Relaxed structures from a DFT study of one Co atom on free-standing pristine hexagonal bilayer SiO2

They can include metastable forms and reference structures, such as a clean host or a free molecule. Learned potentials proposed many of the starting structures, and made any amorphous part.

A slab (CoO56Si28, net moment 1 μB), relaxed in r2SCAN+rVV10:
85
Lattice="13.1546 4.5569 0 -10.5236 9.1137 0 0 0 18" pbc="T T F"
O 3.949 2.28 6.844
O 0.008 4.551 6.842
O -6.576 6.824 6.842
O 9.204 6.824 6.844
O 2.641 9.103 6.843
O -1.315 11.389 6.841
O -1.321 2.284 6.864
O 1.319 2.272 6.856
O -5.253 4.552 6.859
O 5.275 4.55 6.859
O 10.526 4.55 6.855
O -3.946 6.834 6.855
O -1.316 6.823 6.855
O 1.314 6.833 6.859
O 3.944 6.819 6.86
O 6.575 6.837 6.859
O -7.875 9.108 6.864
O -2.622 9.107 6.855
O -3.945 11.379 6.86
O 1.312 11.372 6.865
O 3.949 11.386 6.855
Si 2.638 1.517 7.388
Si 0.004 3.034 7.388
Si 5.265 3.03 7.392
Si -5.261 6.072 7.39
Si 0.001 6.065 7.39
Si 5.265 6.069 7.395
Si 10.521 6.07 7.388
Si -7.888 7.586 7.388
Si -2.628 7.588 7.391
Si 2.633 7.588 7.392
Si 7.896 7.589 7.392
Si -2.624 10.626 7.39
Si 2.636 10.62 7.388
Si 0 12.144 7.387
O 2.67 1.544 9.002
O 5.262 3.027 9.005
O 0.012 3.073 9.001
O -5.265 6.078 9.003
O -0.002 6.059 9.003
O 5.265 6.069 9.007
O 10.481 6.084 9.002
O -7.858 7.559 9.001
O -2.628 7.588 9.003
O 2.631 7.593 9.005
O 7.9 7.588 9.005
O -2.616 10.626 9.003
O 2.644 10.578 9.002
O -0.039 12.132 9.001
Co 2.631 13.66 9.686
Si 2.639 1.525 10.611
Si 0.011 3.036 10.61
Si 5.271 3.028 10.616
Si -5.261 6.078 10.614
Si -0.004 6.063 10.614
Si 5.265 6.069 10.618
Si 10.513 6.068 10.611
Si -7.89 7.58 10.61
Si -2.628 7.588 10.613
Si 2.628 7.585 10.616
Si 7.896 7.595 10.616
Si -2.619 10.623 10.614
Si 2.642 10.615 10.611
Si -0.005 12.149 10.61
O -1.244 2.15 11.132
O 6.644 2.366 11.145
O 5.163 4.548 11.149
O -3.89 6.739 11.148
O 1.368 6.727 11.145
O 6.633 6.742 11.149
O -1.261 6.919 11.148
O 3.998 6.918 11.149
O -8.03 9.109 11.132
O -2.732 9.106 11.148
O 7.782 9.115 11.145
O 1.39 11.507 11.131
O 4.016 2.165 11.159
O 1.395 2.402 11.156
O -0.124 4.547 11.158
O 10.375 4.551 11.156
O -6.514 6.941 11.158
O 9.27 6.939 11.158
O 2.509 9.103 11.159
O -1.246 11.277 11.159
O 4.024 11.255 11.156

A slab (CoO56Si28, net moment 1 μB), relaxed in r2SCAN+rVV10:
85
Lattice="13.1546 4.5569 0 -10.5236 9.1137 0 0 0 18" pbc="T T F"
O -1.343 2.325 5.802
O 1.286 2.268 5.798
O 3.919 2.326 5.796
O 6.549 2.268 5.799
O -5.241 4.574 5.799
O 0.022 4.576 5.802
O 5.284 4.576 5.799
O 10.546 4.575 5.798
O -6.606 6.825 5.805
O -1.344 6.825 5.801
O 3.92 6.826 5.798
O 9.182 6.824 5.801
O -3.975 6.882 5.798
O 1.287 6.883 5.799
O 6.551 6.882 5.799
O -7.87 9.132 5.81
O -2.61 9.131 5.8
O 2.653 9.132 5.805
O -1.345 11.438 5.797
O 1.286 11.38 5.81
O 3.918 11.441 5.785
Si 2.62 1.542 6.337
Si -0.011 3.057 6.339
Si 5.25 3.057 6.335
Si -5.272 6.092 6.336
Si -0.011 6.095 6.338
Si 5.252 6.094 6.336
Si 10.513 6.093 6.338
Si -7.908 7.611 6.333
Si -2.643 7.612 6.337
Si 2.62 7.611 6.336
Si 7.882 7.612 6.337
Si -2.643 10.65 6.336
Si 2.624 10.653 6.333
Si -0.016 12.171 6.337
O 2.621 1.548 7.947
O -0.01 3.057 7.95
O 5.249 3.057 7.946
O -5.273 6.093 7.948
O -0.009 6.098 7.949
O 5.251 6.096 7.947
O 10.514 6.09 7.949
O -7.932 7.593 7.948
O -2.646 7.611 7.948
O 2.62 7.611 7.948
O 7.883 7.613 7.948
O -2.643 10.65 7.947
O 2.652 10.664 7.948
O -0.022 12.172 7.947
Si 2.621 1.551 9.559
Si -0.012 3.058 9.563
Si 5.252 3.059 9.559
Si -5.271 6.087 9.559
Si -0.012 6.097 9.561
Si 5.254 6.094 9.559
Si 10.515 6.092 9.562
Si -7.89 7.622 9.555
Si -2.645 7.612 9.56
Si 2.624 7.607 9.559
Si 7.884 7.61 9.56
Si -2.647 10.649 9.559
Si 2.605 10.642 9.555
Si -0.024 12.172 9.559
O 1.266 2.233 10.095
O -1.365 2.364 10.094
O 3.895 2.375 10.095
O -5.193 4.572 10.095
O 0.065 4.578 10.094
O 5.335 4.576 10.092
O 10.589 4.573 10.095
O -6.637 6.77 10.086
O -1.366 6.789 10.093
O 3.898 6.781 10.094
O 9.16 6.784 10.093
O -4.001 6.921 10.094
O 1.265 6.926 10.094
O 6.529 6.921 10.093
O -7.809 9.139 10.079
O -2.57 9.131 10.093
O 2.718 9.131 10.085
O -4.001 11.34 10.092
O 1.251 11.328 10.079
O -1.374 11.478 10.095
O 3.872 11.52 10.123
Co 3.52 12.126 12.216

A slab (CoO56Si28, net moment 1 μB), relaxed in r2SCAN+rVV10:
85
Lattice="13.1546 4.5569 0 -10.5236 9.1137 0 0 0 18" pbc="T T F"
O -1.337 2.313 5.813
O 1.294 2.28 5.788
O 3.926 2.312 5.809
O 6.557 2.281 5.803
O -5.256 4.575 5.802
O 0.006 4.574 5.809
O 5.266 4.576 5.802
O 10.53 4.574 5.802
O -6.595 6.838 5.8
O -1.335 6.838 5.802
O 3.926 6.84 5.803
O 9.187 6.838 5.8
O -3.965 6.868 5.804
O 1.296 6.868 5.803
O 6.556 6.868 5.802
O -7.885 9.132 5.813
O -2.625 9.132 5.805
O 2.637 9.134 5.805
O -1.336 11.425 5.806
O 1.295 11.396 5.805
O 3.926 11.426 5.802
Si 2.616 1.54 6.337
Si -0.008 3.054 6.337
Si 5.252 3.058 6.34
Si -5.272 6.093 6.34
Si -0.01 6.096 6.341
Si 5.249 6.095 6.34
Si 10.508 6.092 6.34
Si -7.903 7.609 6.34
Si -2.641 7.613 6.341
Si 2.62 7.615 6.341
Si 7.88 7.612 6.339
Si -2.643 10.651 6.342
Si 2.62 10.652 6.342
Si -0.012 12.169 6.343
O 2.592 1.558 7.952
O 0.019 3.042 7.952
O 5.252 3.058 7.952
O -5.272 6.094 7.951
O -0.01 6.095 7.952
O 5.249 6.093 7.951
O 10.503 6.09 7.951
O -7.901 7.603 7.951
O -2.638 7.611 7.952
O 2.618 7.614 7.952
O 7.881 7.611 7.95
O -2.647 10.651 7.953
O 2.622 10.654 7.953
O -0.013 12.171 7.954
Si 2.634 1.529 9.558
Si -0.027 3.064 9.559
Si 5.254 3.063 9.563
Si -5.269 6.091 9.563
Si -0.007 6.099 9.563
Si 5.249 6.097 9.563
Si 10.499 6.089 9.563
Si -7.899 7.601 9.562
Si -2.64 7.611 9.565
Si 2.621 7.617 9.564
Si 7.878 7.612 9.562
Si -2.645 10.649 9.565
Si 2.62 10.654 9.566
Si -0.013 12.169 9.567
O 1.237 2.18 10.124
O -1.385 2.383 10.082
O 3.882 2.389 10.089
O -5.183 4.573 10.095
O 0.093 4.575 10.089
O 5.339 4.579 10.098
O 10.594 4.574 10.098
O -6.628 6.772 10.099
O -1.367 6.776 10.098
O 3.891 6.781 10.097
O 9.145 6.773 10.098
O -3.997 6.923 10.096
O 1.263 6.932 10.098
O 6.518 6.933 10.096
O -7.797 9.127 10.082
O -2.559 9.13 10.097
O 2.706 9.135 10.097
O -4.005 11.334 10.098
O 1.261 11.338 10.097
O -1.371 11.482 10.097
O 3.895 11.485 10.098
Co 0.883 1.563 12.212

A slab (CoO56Si28, net moment 1 μB), relaxed in r2SCAN+rVV10:
85
Lattice="13.1546 4.5569 0 -10.5236 9.1137 0 0 0 18" pbc="T T F"
O 3.964 2.249 6.847
O -0.035 4.557 6.846
O 10.457 4.568 6.842
O -6.545 6.878 6.841
O 3.966 6.876 6.849
O 9.221 6.879 6.841
O -2.664 9.117 6.85
O 3.989 11.339 6.843
O 1.334 11.427 6.816
O -1.307 2.259 6.857
O 1.336 2.316 6.856
O 6.598 2.317 6.852
O 5.222 4.56 6.857
O -3.918 6.802 6.854
O 1.336 6.805 6.851
O 6.593 6.807 6.855
O -1.29 6.872 6.856
O -7.919 9.114 6.857
O 2.586 9.121 6.879
O 7.851 9.12 6.855
O -1.291 11.361 6.88
Si 2.63 1.521 7.393
Si -0.001 3.038 7.392
Si 5.258 3.039 7.389
Si -5.257 6.082 7.389
Si 0.003 6.072 7.389
Si 5.26 6.08 7.39
Si 10.515 6.088 7.389
Si -7.88 7.596 7.389
Si -2.625 7.598 7.39
Si 2.63 7.593 7.392
Si 7.89 7.601 7.389
Si -2.636 10.634 7.392
Si 2.636 10.649 7.375
Si 0.009 12.165 7.375
O 2.665 1.537 9.002
O 5.265 3.037 9.002
O -0.005 3.077 9.002
O -5.256 6.084 9.001
O 0.007 6.076 9.002
O 5.253 6.083 9.002
O 10.468 6.098 9.001
O -7.849 7.56 9.001
O -2.624 7.606 9.002
O 2.634 7.59 9.002
O 7.89 7.599 9.001
O -2.639 10.632 9.002
O 2.608 10.712 9.001
O 0.08 12.172 9.001
Co 2.375 13.226 9.009
Si 2.63 1.521 10.611
Si -0.001 3.038 10.611
Si 5.258 3.039 10.614
Si -5.256 6.082 10.613
Si 0.003 6.072 10.614
Si 5.26 6.08 10.613
Si 10.514 6.088 10.613
Si -7.88 7.595 10.613
Si -2.625 7.598 10.613
Si 2.63 7.593 10.612
Si 7.89 7.601 10.613
Si -2.636 10.633 10.612
Si 2.637 10.648 10.627
Si 0.009 12.166 10.626
O -1.302 2.25 11.146
O 1.341 2.324 11.148
O 5.211 4.561 11.146
O -3.912 6.792 11.148
O 6.599 6.798 11.148
O -1.284 6.882 11.147
O -7.929 9.113 11.146
O 2.573 9.121 11.124
O 7.84 9.12 11.147
O -1.284 11.35 11.123
O 3.97 2.239 11.156
O 6.604 2.327 11.151
O -0.045 4.557 11.157
O 10.443 4.568 11.159
O 1.341 6.795 11.152
O -6.539 6.887 11.161
O 3.971 6.886 11.154
O 9.226 6.888 11.161
O -2.676 9.117 11.153
O 3.996 11.327 11.159
O 1.343 11.442 11.184
